Relaxed surfaces of TiPtAl (P63/mmc)

Miller indices refer to the conventional cell with roughly a = 4.4 Å, c = 5.4 Å. A slab's termination, or an adsorbate's site, needn't be the most stable one. Unless it was free, the lattice is the bulk crystal's, which may come from another functional.

A (0001) slab (4 Al, 4 Pt and 4 Ti atoms), relaxed in RPBE with the first 8 atoms held:
12
Lattice="4.4667 0 0 -2.2333 3.8683 0 0 0 24.3115" pbc="T T F"
Al 2.233 1.289 6.008
Pt 0 2.579 6.315
Ti 0 0 7.262
Pt 2.233 1.289 8.846
Al 0 2.579 8.846
Ti 0 0 10.219
Al 2.233 1.289 11.592
Pt 0 2.579 11.592
Ti 0 0 12.901
Al 0 2.579 14.217
Pt 2.233 1.289 14.619
Ti 0 0 15.429

A (0001) slab (4 Al, 4 Pt and 4 Ti atoms), relaxed in RPBE with the first 7 atoms held:
12
Lattice="4.4667 0 0 -2.2333 3.8683 0 0 0 24.3115" pbc="T T F"
Ti 0 0 6.332
Pt 2.233 1.289 7.152
Al 0 2.579 7.573
Ti 0 0 8.846
Al 2.233 1.289 10.219
Pt 0 2.579 10.219
Ti 0 0 11.592
Al 0 2.579 12.936
Pt 2.233 1.289 12.984
Ti 0 0 14.534
Pt 0 2.579 15.477
Al 2.233 1.289 15.804

A (0001) slab with CO added as an adsorbate (12 Al, 1 C, 1 O, 12 Pt and 12 Ti atoms), relaxed in RPBE with the first 24 atoms held:
38
Lattice="0 7.7365 0 -6.7 3.8683 0 0 0 24.3115" pbc="T T F"
Al -2.233 1.289 6.008
Al -4.467 5.158 6.008
Al 0 5.158 6.008
Pt -4.467 2.579 6.315
Pt 0 2.579 6.315
Pt -2.233 6.447 6.315
Ti 0 0 7.262
Ti -2.233 3.868 7.262
Ti -4.467 7.737 7.262
Pt -2.233 1.289 8.846
Al -4.467 2.579 8.846
Al 0 2.579 8.846
Pt -4.467 5.158 8.846
Pt 0 5.158 8.846
Al -2.233 6.447 8.846
Ti 0 0 10.219
Ti -2.233 3.868 10.219
Ti -4.467 7.737 10.219
Al -2.233 1.289 11.592
Pt -4.467 2.579 11.592
Pt 0 2.579 11.592
Al -4.467 5.158 11.592
Al 0 5.158 11.592
Pt -2.233 6.447 11.592
Ti -6.681 3.903 12.899
Ti -2.252 3.879 12.903
Ti -4.493 7.735 12.901
Al -0.021 2.63 14.207
Al -2.258 6.509 14.225
Al -4.508 10.308 14.244
Pt -2.257 1.328 14.566
Pt -4.41 5.123 14.624
Pt -0.057 5.226 14.591
Ti -2.252 3.897 15.421
Ti -0.047 0.129 15.591
Ti -4.615 7.672 15.574
C -5.51 5.968 16.357
O -6.116 5.141 17.141

A (0001) slab with CO added as an adsorbate (12 Al, 1 C, 1 O, 12 Pt and 12 Ti atoms), relaxed in RPBE with the first 24 atoms held:
38
Lattice="0 7.7365 0 -6.7 3.8683 0 0 0 24.3115" pbc="T T F"
Al -2.233 1.289 6.008
Al -4.467 5.158 6.008
Al 0 5.158 6.008
Pt -4.467 2.579 6.315
Pt 0 2.579 6.315
Pt -2.233 6.447 6.315
Ti 0 0 7.262
Ti -2.233 3.868 7.262
Ti -4.467 7.737 7.262
Pt -2.233 1.289 8.846
Al -4.467 2.579 8.846
Al 0 2.579 8.846
Pt -4.467 5.158 8.846
Pt 0 5.158 8.846
Al -2.233 6.447 8.846
Ti 0 0 10.219
Ti -2.233 3.868 10.219
Ti -4.467 7.737 10.219
Al -2.233 1.289 11.592
Pt -4.467 2.579 11.592
Pt 0 2.579 11.592
Al -4.467 5.158 11.592
Al 0 5.158 11.592
Pt -2.233 6.447 11.592
Ti 0 0.011 12.876
Ti -2.235 3.864 12.913
Ti -4.465 7.732 12.913
Al 0 2.537 14.231
Al -2.216 6.449 14.219
Al -4.484 10.317 14.219
Pt 0 5.133 14.576
Pt -4.436 5.154 14.623
Pt -2.264 9.022 14.623
Ti -2.236 3.852 15.442
Ti -4.464 7.72 15.442
Ti 0 0.004 15.536
C 0 1.32 17.198
O 0 1.961 18.177
